Relaxed structures from a DFT study of one Zr atom on free-standing graphene with a trivacancy

They can include metastable forms and reference structures, such as a clean host or a free molecule. Learned potentials proposed many of the starting structures, and made any amorphous part.

A slab (C69Zr), relaxed in r2SCAN+rVV10:
70
Lattice="14.7285 0 0 -7.3642 12.7552 0 0 0 14" pbc="T T F"
C 0.001 1.635 6.633
C -1.215 2.314 6.682
C 1.217 2.313 6.749
C -1.23 3.722 6.725
C -0.001 4.425 6.737
C 12.341 0.143 6.842
C 12.288 1.551 6.771
C 11.057 2.266 6.81
C 1.23 3.722 6.754
C 3.678 3.69 6.837
C 8.594 3.674 6.834
C 11.051 3.687 6.786
C -2.459 4.415 6.764
C 2.458 4.415 6.813
C 9.823 4.387 6.806
C -2.459 5.825 6.786
C -0.002 5.84 6.788
C 2.454 5.824 6.849
C 9.822 5.801 6.809
C -3.686 6.521 6.807
C -1.231 6.541 6.802
C 1.225 6.539 6.843
C 8.59 6.499 6.835
C -3.684 7.937 6.832
C -1.233 7.955 6.845
C -4.911 8.63 6.844
C -2.464 8.659 6.85
C -4.918 10.049 6.833
C -6.153 10.686 6.798
C 7.366 0.142 6.915
C 9.849 0.142 6.9
C 2.446 1.563 6.905
C 4.9 1.56 6.922
C 7.366 1.558 6.89
C 9.833 1.554 6.853
C 3.675 2.271 6.873
C 6.135 2.263 6.891
C 8.596 2.261 6.856
C 6.135 3.676 6.866
C 4.904 4.387 6.859
C 7.364 4.379 6.851
C 4.902 5.799 6.889
C 7.362 5.795 6.862
C 3.68 6.518 6.899
C 6.132 6.495 6.913
C 8.591 7.911 6.856
C 1.225 7.953 6.9
C -0.004 8.661 6.891
C -2.473 10.078 6.898
C -0.002 10.078 6.922
C -3.702 10.783 6.915
C -1.235 10.783 6.925
C 1.231 10.781 6.946
C -1.238 12.196 6.931
C 1.242 12.194 6.927
C 3.746 12.202 6.942
C 4.886 0.147 6.955
C 3.674 7.931 6.964
C 6.126 7.904 6.987
C 4.899 8.62 7.032
C 7.358 8.584 6.959
C 2.455 8.653 6.968
C 2.465 10.073 6.996
C -3.736 12.212 7.019
C 2.406 0.17 7.133
C 7.353 10.006 7.057
C 3.692 10.773 7.065
C 4.899 10.032 7.165
Zr 7.382 12.354 7.238
C 6.123 10.656 7.367

A slab (C69Zr), relaxed in r2SCAN+rVV10:
70
Lattice="14.7285 0 0 -7.3642 12.7552 0 0 0 14" pbc="T T F"
C -0.004 1.633 6.639
C 1.212 2.312 6.688
C 1.227 3.721 6.729
C -0.002 4.425 6.739
C 2.438 1.551 6.779
C -1.221 2.313 6.754
C 3.668 2.266 6.815
C -1.232 3.722 6.756
C 3.675 3.686 6.787
C 6.132 3.675 6.83
C 11.047 3.691 6.833
C -2.461 4.415 6.809
C 2.456 4.414 6.766
C 4.902 4.387 6.802
C 7.362 4.379 6.841
C 9.821 4.388 6.849
C -2.457 5.824 6.84
C 0 5.84 6.785
C 2.456 5.825 6.783
C 4.904 5.802 6.8
C 7.363 5.795 6.847
C -1.228 6.539 6.836
C 1.229 6.541 6.798
C 3.683 6.521 6.8
C 6.135 6.5 6.82
C 3.682 7.937 6.824
C 6.135 7.913 6.84
C 1.23 7.956 6.839
C 4.908 8.631 6.833
C 2.462 8.66 6.844
C 4.916 10.05 6.829
C 6.15 10.688 6.8
C 2.385 0.143 6.853
C 4.876 0.142 6.904
C 7.359 0.143 6.917
C 4.892 1.555 6.858
C 7.359 1.558 6.891
C 9.825 1.561 6.923
C 12.278 1.565 6.911
C 6.129 2.261 6.857
C 8.59 2.264 6.89
C 11.05 2.272 6.875
C 8.59 3.677 6.859
C 9.824 5.8 6.874
C -3.682 6.518 6.885
C 8.594 6.496 6.895
C -1.227 7.953 6.892
C 7.369 8.585 6.941
C 0.001 8.661 6.885
C 0 10.079 6.918
C 2.47 10.079 6.894
C -1.233 10.781 6.944
C 1.232 10.784 6.923
C 3.699 10.784 6.915
C -3.749 12.202 6.947
C -1.244 12.195 6.93
C 1.235 12.197 6.932
C 9.84 0.148 6.957
C -3.677 7.931 6.95
C 8.599 7.905 6.968
C -4.902 8.62 7.017
C -2.457 8.653 6.959
C 7.374 10.008 7.044
C -2.467 10.073 6.993
C 3.733 12.213 7.022
C 12.319 0.171 7.141
C -3.694 10.772 7.064
C -4.901 10.032 7.157
Zr 7.34 12.354 7.258
C -6.124 10.655 7.361
